Relaxed surfaces of Ca3Al2Si3O12 (Ia-3d)

Miller indices refer to the conventional cell with roughly a = 11.8 Å. A slab's termination, or an adsorbate's site, needn't be the most stable one. Unless it was free, the lattice is the bulk crystal's, which may come from another functional.

A (210) slab (32 Al, 48 Ca, 192 O and 48 Si atoms), relaxed in r2SCAN with the first 136 atoms held:
320
Lattice="11.8457 0 0 0 26.4877 0 0 0 25.9483" pbc="T T F"
O 7.714 0.275 10.97
Si 0 7.946 10.988
Ca 5.923 7.946 10.988
O 1.171 9.104 10.969
O 10.055 13.519 10.97
Ca 0 21.19 10.988
Si 5.923 21.19 10.988
O 4.752 22.348 10.969
O 5.389 5.693 11.17
O 0.534 18.937 11.17
O 8.35 7.466 11.255
O 9.419 20.71 11.255
O 7.094 9.915 11.375
O 10.675 23.159 11.375
O 11.392 1.363 11.604
Ca 1.481 2.649 11.65
Si 4.442 2.649 11.65
Ca 7.404 2.649 11.65
Si 10.365 2.649 11.65
Ca 2.961 5.96 11.65
Si 8.884 5.96 11.65
O 0.534 6.504 11.575
Al 2.961 9.271 11.65
Al 8.884 9.271 11.65
Ca 2.961 12.582 11.65
Si 8.884 12.582 11.65
O 6.376 14.607 11.604
Si 1.481 15.893 11.65
Ca 4.442 15.893 11.65
Si 7.404 15.893 11.65
Ca 10.365 15.893 11.65
Ca 2.961 19.204 11.65
Si 8.884 19.204 11.65
O 5.389 19.748 11.575
Al 2.961 22.515 11.65
Al 8.884 22.515 11.65
Ca 2.961 25.826 11.65
Si 8.884 25.826 11.65
O 11.392 3.935 11.695
O 5.389 12.037 11.724
O 6.376 17.179 11.695
O 0.534 25.281 11.724
O 10.675 8.626 11.925
O 7.094 21.87 11.925
O 9.419 11.075 12.045
O 8.35 24.319 12.045
O 0.534 12.849 12.13
O 5.389 26.092 12.13
O 7.714 5.022 12.33
O 4.752 9.437 12.33
Ca 0 10.595 12.312
Si 5.923 10.595 12.312
O 10.055 18.266 12.33
O 1.171 22.681 12.33
Si 0 23.839 12.312
Ca 5.923 23.839 12.312
O 3.415 1.647 12.458
O 2.508 14.891 12.458
O 5.469 3.457 12.651
O 0.453 16.701 12.651
O 10.055 5.978 12.808
O 7.714 19.222 12.808
O 9.338 2.603 12.936
O 2.427 10.67 12.856
O 8.431 15.847 12.936
O 3.496 23.913 12.856
Al 0 5.298 12.974
Al 5.923 5.298 12.974
O 2.508 7.992 13.013
Al 0 18.541 12.974
Al 5.923 18.541 12.974
O 3.415 21.236 13.013
O 1.791 4.617 13.141
O 8.35 13.169 13.092
O 4.132 17.861 13.141
O 9.419 26.413 13.092
O 6.376 7.138 13.297
O 11.392 20.382 13.297
O 8.431 8.948 13.49
O 9.338 22.192 13.49
Ca 0 0 13.636
Si 5.923 0 13.636
O 7.094 1.158 13.618
O 4.132 5.573 13.619
Si 0 13.244 13.636
Ca 5.923 13.244 13.636
O 10.675 14.402 13.618
O 1.791 18.816 13.619
O 6.457 10.99 13.818
O 11.311 24.234 13.818
O 3.496 12.764 13.903
O 2.427 26.008 13.903
O 1.171 1.969 14.023
O 4.752 15.213 14.023
O 11.311 11.801 14.224
O 6.457 25.045 14.224
Al 2.961 1.324 14.299
Al 8.884 1.324 14.299
Si 2.961 4.635 14.299
Ca 8.884 4.635 14.299
O 0.453 6.66 14.253
Si 1.481 7.946 14.299
Ca 4.442 7.946 14.299
Si 7.404 7.946 14.299
Ca 10.365 7.946 14.299
O 0.453 9.232 14.344
Si 2.961 11.257 14.299
Ca 8.884 11.257 14.299
Al 2.961 14.568 14.299
Al 8.884 14.568 14.299
Si 2.961 17.879 14.299
Ca 8.884 17.879 14.299
O 5.469 19.904 14.253
Ca 1.481 21.19 14.299
Si 4.442 21.19 14.299
Ca 7.404 21.19 14.299
Si 10.365 21.19 14.299
O 5.469 22.476 14.344
Si 2.961 24.501 14.299
Ca 8.884 24.501 14.299
O 11.311 4.091 14.373
O 6.457 17.335 14.373
O 4.752 0.68 14.574
O 1.171 13.924 14.574
O 3.496 3.129 14.694
O 2.427 16.373 14.694
O 6.457 4.902 14.779
O 11.311 18.146 14.779
O 10.675 1.491 14.979
Si 0 2.649 14.961
Ca 5.923 2.649 14.961
O 4.132 10.32 14.978
O 7.094 14.735 14.979
Ca 0 15.893 14.961
Si 5.923 15.893 14.961
O 1.791 23.564 14.978
O 10.375 21.866 7.568
O 8.343 2.867 7.812
O 11.059 9.793 7.832
O 3.406 10.846 7.776
O 1.599 20.523 7.817
O 2.56 23.824 7.803
O 9.364 16.13 7.859
O 6.753 22.973 7.856
Ca 6.16 2.671 7.963
O 2.203 8.181 8.004
Ca 11.566 15.906 7.958
Al 0.035 21.229 8.06
O 8.539 24.942 8.238
O 9.124 11.66 8.27
O 3.674 2.318 8.37
O 10.747 3.811 8.424
O 2.235 15.504 8.355
O 6.985 17.254 8.429
O 4.184 21.032 8.353
Ca 1.363 10.331 8.539
O 6.59 0.709 8.646
O 11.136 13.925 8.632
Ca 4.587 23.259 8.596
Ca 8.752 0.664 8.65
Si 11.828 2.692 8.693
O 4.85 4.678 8.722
Ca 8.963 13.939 8.664
Si 5.953 16.103 8.734
O 0.992 17.749 8.711
Ca 8.781 20.855 8.84
Ca 10.441 23.838 8.758
O 11.468 1.191 8.894
Si 10.199 10.618 8.88
O 6.316 14.593 8.947
Ca 5.464 19.165 8.865
Si 2.796 20.483 8.89
Si 7.549 23.862 8.921
Ca 9.012 7.474 8.995
O 4.526 16.729 8.994
O 1.342 3.429 9.076
Al 8.873 3.81 9.147
Al 3.245 3.963 9.097
O 6.793 6.595 9.122
Si 2.81 7.318 9.098
O 5.387 9.456 9.136
Si 4.339 10.702 9.061
Ca 7.252 10.74 9.11
Al 2.65 17.18 9.085
O 11.181 19.87 9.099
O 0.54 22.6 9.139
Si 1.616 23.884 9.067
O 0.552 25.155 9.129
O 5.347 12.035 9.168
Al 8.818 17.129 9.181
O 2.484 5.735 9.252
O 3.216 18.892 9.272
Si 3.654 1.105 9.448
Si 2.269 14.321 9.442
O 1.596 12.864 9.499
O 4.304 26.137 9.517
Ca 11.826 5.422 9.603
O 11.254 7.506 9.562
O 6.621 20.831 9.59
Si 6.05 5.291 9.668
Si 11.768 18.469 9.692
O 7.09 4.02 9.8
O 9.179 9.57 9.785
O 10.643 17.295 9.808
O 8.574 22.896 9.828
O 11.294 11.299 9.942
O 6.424 24.535 9.939
Al 11.65 13.073 10.086
Al 6.099 26.299 10.076
O 2.222 1.012 10.2
O 9.393 5.351 10.178
O 3.7 14.225 10.205
O 8.45 18.62 10.178
Al 5.991 13.239 10.308
Al 11.741 26.347 10.286
O 9.367 2.626 10.398
O 3.29 10.568 10.362
O 8.397 15.862 10.394
O 2.403 21.059 10.436
O 2.589 23.832 10.4
O 5.073 1.805 10.457
O 3.475 7.797 10.479
O 7.706 12.616 10.505
O 0.839 15.007 10.475
O 10.035 25.842 10.485
O 3.404 3.714 10.9
O 2.507 16.921 10.894
O 8.444 6.899 15.086
O 9.327 20.145 15.108
O 6.794 8.808 15.517
O 1.818 11.241 15.488
O 10.968 22.054 15.519
O 4.074 24.515 15.511
O 8.404 2.818 15.621
O 2.463 7.955 15.572
Al 0.08 10.683 15.612
O 9.243 13.3 15.633
O 9.341 16.031 15.601
O 3.452 21.219 15.573
Al 5.784 23.953 15.604
O 8.542 0.029 15.671
Al 0.152 23.931 15.734
O 2.45 5.204 15.813
O 9.667 9.615 15.761
Al 5.753 10.728 15.771
O 3.444 18.47 15.816
O 8.094 22.839 15.775
O 5.413 12.523 16.015
O 0.427 25.741 16.02
O 2.485 1.037 16.199
Ca 0.001 5.328 16.209
O 4.723 6.504 16.181
O 3.345 14.333 16.224
Ca 5.799 18.552 16.224
O 1.142 19.828 16.188
Si 5.89 5.374 16.251
Si 0.072 18.575 16.275
O 7.565 10.946 16.433
O 10.174 24.146 16.425
O 0.553 3.1 16.486
Si 8.238 9.485 16.497
O 5.404 16.318 16.469
Si 9.525 22.678 16.482
O 6.451 1.266 16.844
O 9.385 4.915 16.836
Al 2.96 6.795 16.826
O 11.314 11.869 16.798
Ca 1.374 13.123 16.824
O 11.4 14.45 16.83
O 8.323 18.108 16.838
Al 2.928 20.069 16.829
O 6.37 25.191 16.785
O 5.303 3.97 16.868
Al 8.655 6.646 16.878
O 10.562 7.222 16.853
Si 10.34 13.22 16.928
Ca 2.82 16.488 16.944
Si 8.575 16.532 16.883
O 0.781 17.271 16.872
Al 9.122 19.887 16.885
O 7.223 20.426 16.895
Si 7.444 26.419 16.918
Ca 3.104 3.123 17.038
Si 4.334 13.233 17.031
Si 1.549 26.405 17.001
Si 8.75 3.388 17.136
O 0.453 9.423 17.095
O 5.519 22.686 17.083
Ca 4.463 26.471 17.094
O 6.998 6.044 17.22
Ca 7.495 13.115 17.219
O 10.727 19.178 17.242
Si 0.075 7.932 17.284
Ca 3.113 9.976 17.292
O 5.274 9.956 17.291
Si 5.869 21.184 17.276
O 0.612 23.203 17.287
Ca 2.787 23.19 17.272
Ca 10.213 26.074 17.408
Al 11.555 2.162 17.635
O 1.111 6.766 17.571
O 8.23 8.312 17.608
O 4.788 20.066 17.554
O 9.557 21.53 17.619
O 3.302 12.272 17.775
O 2.543 25.463 17.793
O 9.966 2.53 17.857
Al 5.991 2.617 17.924
O 7.686 15.688 17.864
Ca 0.212 21.206 17.949
Ca 5.701 7.987 17.956
O 5.363 14.067 18.038
O 0.505 0.756 18.062
O 3.52 7.772 18.129
Al 5.868 15.728 18.119
O 2.385 21.046 18.139
O 7.55 3.352 18.196
O 9.394 13.141 18.201
O 8.289 26.326 18.255
O 4.446 2.024 18.384

A (510) slab (40 Al, 60 Ca, 240 O and 60 Si atoms), relaxed in r2SCAN with the first 201 atoms held:
400
Lattice="11.8457 0 0 -5.9228 30.2006 0 0 0 29.3403" pbc="T T F"
O 8.35 15.784 11.772
Al 2.961 13.939 11.866
Al 8.884 13.939 11.866
Al 0 29.039 11.866
Al 5.923 29.039 11.866
O 9.419 12.094 11.959
O 6.376 27.178 12.039
O 5.469 2.995 12.152
Si 0 15.391 12.156
Ca 5.923 15.391 12.156
O -2.427 18.08 12.232
Ca -2.961 22.941 12.156
Si 2.961 22.941 12.156
O -1.791 28.426 12.206
O 0.534 10.361 12.344
O 7.094 13.389 12.301
O -3.415 25.382 12.328
Ca 1.481 1.742 12.447
Si 4.442 1.742 12.447
Ca 7.404 1.742 12.447
Si 10.365 1.742 12.447
O 8.431 7.256 12.355
O 7.094 19.407 12.415
O -0.534 22.435 12.371
O -4.132 29.474 12.415
O 1.791 4.211 12.478
O 5.389 11.25 12.522
O 1.171 14.279 12.479
O 6.457 23.325 12.549
O 2.508 26.429 12.538
O 2.508 8.304 12.565
O 1.171 20.296 12.592
O 5.469 0.49 12.741
O 4.132 5.259 12.688
Ca 2.961 10.744 12.737
Si 8.884 10.744 12.737
O 3.496 15.606 12.662
Ca 0 18.295 12.737
Si 5.923 18.295 12.737
O 0.453 6.507 12.855
O 3.496 21.591 12.934
Al 0 4.646 13.027
Al 5.923 4.646 13.027
Al -2.961 19.747 13.027
Al 2.961 19.747 13.027
O 2.427 17.902 13.121
O -0.453 2.786 13.2
O 6.376 8.803 13.314
Si 0 21.199 13.318
Ca 5.923 21.199 13.318
Si -2.961 28.749 13.318
Ca 2.961 28.749 13.318
O 7.714 4.033 13.367
O 2.427 23.887 13.393
O 9.338 0.989 13.49
O 3.415 13.064 13.517
O -0.534 16.168 13.506
O 4.752 19.197 13.462
O 0.534 28.243 13.533
O 10.055 5.081 13.577
Ca -1.481 7.55 13.608
Si 1.481 7.55 13.608
Ca 4.442 7.55 13.608
Si 7.404 7.55 13.608
O -1.791 10.019 13.64
O -1.171 20.086 13.64
O 4.752 25.215 13.576
O 3.415 2.037 13.699
O -2.508 14.111 13.727
O 6.457 17.058 13.684
O 5.389 29.133 13.711
O 7.714 11.067 13.849
O -3.496 21.414 13.823
O -1.171 26.104 13.754
O 6.376 6.297 13.903
Ca -2.961 16.552 13.899
Si 2.961 16.552 13.899
Ca 0 24.102 13.899
Si 5.923 24.102 13.899
O -0.453 12.315 14.016
O -3.496 27.399 14.096
Al 0 10.454 14.189
Al 5.923 10.454 14.189
Al -2.961 25.554 14.189
Al 2.961 25.554 14.189
O -2.427 23.71 14.282
O 0.453 8.593 14.362
Ca 2.961 4.356 14.479
Si 8.884 4.356 14.479
O 4.132 9.841 14.529
O 5.469 14.611 14.475
Si 0 27.006 14.479
Ca 5.923 27.006 14.479
O -4.752 25.005 14.624
O -2.427 29.695 14.555
O 1.171 0.822 14.738
O 5.389 3.85 14.694
O 2.508 6.797 14.651
O 1.791 10.889 14.738
O -3.415 18.871 14.679
O 0.534 21.976 14.667
Si -1.481 13.358 14.77
Ca 1.481 13.358 14.77
Si 4.442 13.358 14.77
Ca 7.404 13.358 14.77
O 1.791 15.827 14.801
O 5.389 22.866 14.845
O 1.171 25.894 14.802
O 7.094 1.711 14.916
O 0.534 4.74 14.872
O 8.431 7.844 14.861
O 2.508 19.919 14.888
O 4.132 16.875 15.011
O 3.496 27.221 14.985
O 5.469 12.105 15.064
Si -2.961 22.36 15.06
Ca 2.961 22.36 15.06
Ca 0 29.91 15.06
Si 5.923 29.91 15.06
O 0.453 18.123 15.178
O 9.419 3.006 15.257
Al 2.961 1.162 15.351
Al 8.884 1.162 15.351
Al 0 16.262 15.351
Al 5.923 16.262 15.351
O 2.427 29.517 15.444
O -0.453 14.401 15.523
Ca 0 2.614 15.641
Si 5.923 2.614 15.641
Si 2.961 10.164 15.641
Ca 8.884 10.164 15.641
O 6.376 20.419 15.637
O 8.35 5.302 15.716
O 7.714 15.649 15.69
O 10.675 0.612 15.786
O 9.338 12.604 15.813
O 3.415 24.679 15.84
O -0.534 27.784 15.829
O -1.171 6.63 15.899
O 6.457 9.658 15.856
O -1.791 16.697 15.9
Ca -1.481 19.166 15.931
Si 1.481 19.166 15.931
Ca 4.442 19.166 15.931
Si 7.404 19.166 15.931
O 4.752 1.501 15.963
O -0.534 10.548 16.034
O 3.415 13.652 16.023
O -1.791 21.635 15.963
O -2.508 25.727 16.05
O -5.389 28.673 16.007
O 2.427 2.829 16.146
O 4.752 7.519 16.077
Si 0 5.517 16.222
Ca 5.923 5.517 16.222
O 6.376 17.913 16.226
O -4.132 22.683 16.172
Ca -2.961 28.168 16.222
Si 2.961 28.168 16.222
O -0.453 23.93 16.339
O 2.427 8.814 16.419
Al 2.961 6.969 16.512
Al 8.884 6.969 16.512
Al 0 22.07 16.512
Al 5.923 22.07 16.512
O 3.496 5.124 16.606
O 0.453 20.209 16.685
Ca 0 8.421 16.803
Si 5.923 8.421 16.803
Si -2.961 15.971 16.803
Ca 2.961 15.971 16.803
O 5.469 26.226 16.799
O 1.171 6.42 16.947
O 3.496 11.11 16.878
O 4.132 21.457 16.852
O 2.508 0.286 17.002
O 6.457 3.391 16.99
O 5.389 15.466 17.018
O 2.508 18.412 16.975
O 7.094 7.309 17.125
O 1.171 12.437 17.061
O 1.791 22.505 17.062
Ca -4.442 24.974 17.093
Si -1.481 24.974 17.093
Ca 1.481 24.974 17.093
Si 4.442 24.974 17.093
O 1.791 27.443 17.124
O 8.431 1.334 17.211
O -0.534 4.281 17.168
O 7.094 13.327 17.239
O 0.534 16.355 17.195
O -3.415 19.46 17.184
O 9.419 8.636 17.308
O 4.132 28.49 17.334
Si 2.961 3.775 17.383
Ca 8.884 3.775 17.383
Si 0 11.325 17.383
Ca 5.923 11.325 17.383
O 5.469 23.721 17.387
O 0.453 29.738 17.501
O -2.427 14.622 17.58
Si -3.012 29.949 7.399
Ca 2.943 29.939 7.52
O 3.512 25.276 7.56
Ca 5.734 25.195 7.783
O 1.131 26.448 7.844
O 5.111 29.277 7.771
O 6.619 0.186 7.941
O -4.838 27.3 7.929
O -3.641 24.977 8.226
O -2.487 28.532 8.151
Si 0.04 25.449 8.408
O -1.327 26.244 8.512
Al -3.193 26.778 8.478
Al 2.952 26.554 8.589
Ca -0.014 28.327 8.576
O 2.447 0.714 8.665
O 0.436 4.857 8.747
Si 5.821 28.139 8.685
O -2.515 20.22 8.859
Ca 3.069 23.423 8.945
O 4.742 1.985 8.953
O 5.487 6.076 8.966
O 5.251 23.508 8.996
O 0.402 24.052 8.991
O 3.226 21.153 9.129
O 4.748 26.963 9.101
O 2.484 28.339 9.079
Ca -0.04 0.821 9.205
Si 5.952 0.921 9.248
O 10.634 2.723 9.181
O 5.143 19.231 9.214
O 8.156 3.884 9.423
O 9.331 0.477 9.576
Ca 5.869 3.987 9.606
Si -3.635 24.139 9.617
Al 3.064 2.311 9.716
Si 2.906 11.378 9.718
Al 8.925 2.35 9.767
Si -0.005 3.721 9.751
Ca 8.941 11.198 9.824
O 8.113 17.69 9.767
Ca 7.293 19.931 9.778
O 9.605 6.721 9.949
O -0.594 21.757 9.901
O 7.109 1.745 10.042
O 1.225 2.59 10.024
Si 4.293 20.315 10.006
O -4.297 22.724 10.027
O -5.39 28.938 10.004
Ca 0.037 6.57 10.102
O -0.683 10.766 10.068
Si -1.589 20.447 10.145
O 2.455 25.743 10.107
O 7.122 7.921 10.157
Ca 1.334 20.513 10.2
O -0.553 29.829 10.161
Si 5.924 6.764 10.314
O 1.177 8.687 10.267
O 6.656 11.803 10.256
O -2.177 24.192 10.34
O -3.328 27.03 10.291
O 3.509 3.935 10.359
O 6.87 25.094 10.384
Si 2.957 29.296 10.377
Ca -2.947 29.382 10.388
O 3.444 10.046 10.538
O -0.523 19.276 10.521
Al 5.777 23.002 10.608
Al 0.033 23.216 10.71
O 2.412 6.303 10.798
Al 8.84 8.013 10.837
Al 2.841 8.053 10.831
O 5.399 21.246 10.839
Ca 5.934 9.633 10.947
O 0.442 27.356 10.933
O 4.68 7.719 10.976
Si -0.026 9.561 10.97
O 2.368 12.436 10.952
Ca 3.136 17.346 10.961
O 1.784 22.686 11.033
O -0.503 4.49 11.149
Si -3.165 17.233 11.1
O 3.268 19.555 11.147
O 3.408 1.365 11.23
O 4.733 13.608 11.237
O 0.708 16.503 11.241
Ca 8.885 4.997 11.288
O 6.416 5.542 11.344
O -1.203 8.498 11.337
O 4.141 23.654 11.302
Ca 4.485 25.962 11.271
Si 1.455 26.113 11.335
Si -4.339 26.253 11.34
O 4.13 28.603 11.283
O 8.395 9.823 11.449
O -1.228 14.468 11.422
O -2.649 20.656 11.415
Ca -1.482 26.182 11.41
O 9.325 2.511 11.488
Si 2.96 4.944 11.515
Si 5.924 12.483 11.53
O 5.355 17.464 11.479
O 1.779 29.587 11.478
Ca -0.049 12.442 11.571
O 0.385 24.878 11.572
O 11.376 0.698 11.666
Al 0.03 27.793 17.52
Al 5.904 27.972 17.542
Al 2.896 12.704 17.749
Al 8.93 12.714 17.733
O 8.383 10.903 17.769
Si 2.82 21.538 17.767
O -0.424 26.022 17.793
Ca -0.021 14.214 17.939
Si 5.986 14.251 17.879
O -4.421 27.119 17.891
O 0.308 1.854 18.089
O 5.361 9.182 18.104
O -1.157 12.249 18.085
O 8.35 16.893 18.115
O -2.49 24.211 18.091
O -1.215 18.228 18.16
Ca -2.739 21.98 18.201
O -1.503 28.458 18.177
Ca 4.371 0.446 18.35
Si 1.442 0.589 18.289
Si 7.367 0.599 18.32
O 4.122 3.091 18.346
O 9.375 5.911 18.312
O 0.533 10.086 18.265
O 6.429 21.302 18.272
O -0.512 21.984 18.25
O 3.425 25.089 18.326
Ca 10.21 0.302 18.382
O 3.475 7.02 18.412
O 1.815 4.006 18.533
O 4.811 13.245 18.486
O 2.457 14.553 18.526
Si -0.027 17.19 18.509
O 4.704 19.141 18.525
O -5.48 29.53 18.531
Al 5.898 3.393 18.64
Al 0.069 3.553 18.648
Si 8.922 9.568 18.631
Ca 5.91 17.047 18.643
O 5.603 5.222 18.726
Al 2.76 18.581 18.735
Al -2.931 18.695 18.697
Si 6.093 19.888 18.813
Ca 3.027 9.546 18.895
O 2.499 20.483 18.894
O 6.248 1.678 18.969
O 3.422 16.923 19.094
O 1.085 18.174 19.212
O 2.561 11.849 19.314
O 6.439 14.939 19.317
Ca -0.195 20.188 19.315
O 8.317 0.043 19.447
O 10.096 3.032 19.449
O 2.387 1.096 19.513
Si 4.5 6.259 19.462
Ca 7.421 6.544 19.451
O 7.749 8.754 19.456
O -0.626 15.993 19.451
O 7.08 18.838 19.458
Si 10.463 6.099 19.554
Ca 1.61 6.488 19.649
O 8.395 12.92 19.58
O -2.36 20.056 19.607
O 7.549 3.882 19.663
O -0.175 5.016 19.691
O -0.803 7.541 19.687
O -1.737 9.964 19.65
O 6.519 10.992 19.677
Al 5.964 9.221 19.811
Si 2.795 15.527 19.848
Al 0.018 9.463 19.906
Ca -2.916 15.147 19.889
Si 9.031 3.961 20.143
O 5.521 7.352 20.122
O 1.495 8.546 20.14
O 0.577 13.385 20.216
Al 5.215 13.913 20.195
Ca 2.973 3.141 20.277
O 3.571 5.351 20.439
Si 7.388 12.007 20.598
Si 1.576 12.114 20.619
O 4.539 9.708 20.707
O 4.028 14.974 20.718
O 9.403 5.391 20.782
Al 0.046 14.967 20.826
O 0.436 10.944 20.864
O 1.58 15.819 20.85
Ca -1.549 12.134 20.956
O 6.098 12.905 21.248
O -1.493 14.511 21.442
O 8.302 11.461 21.749
O 2.526 12.313 21.881
Ca 4.407 11.335 22.03
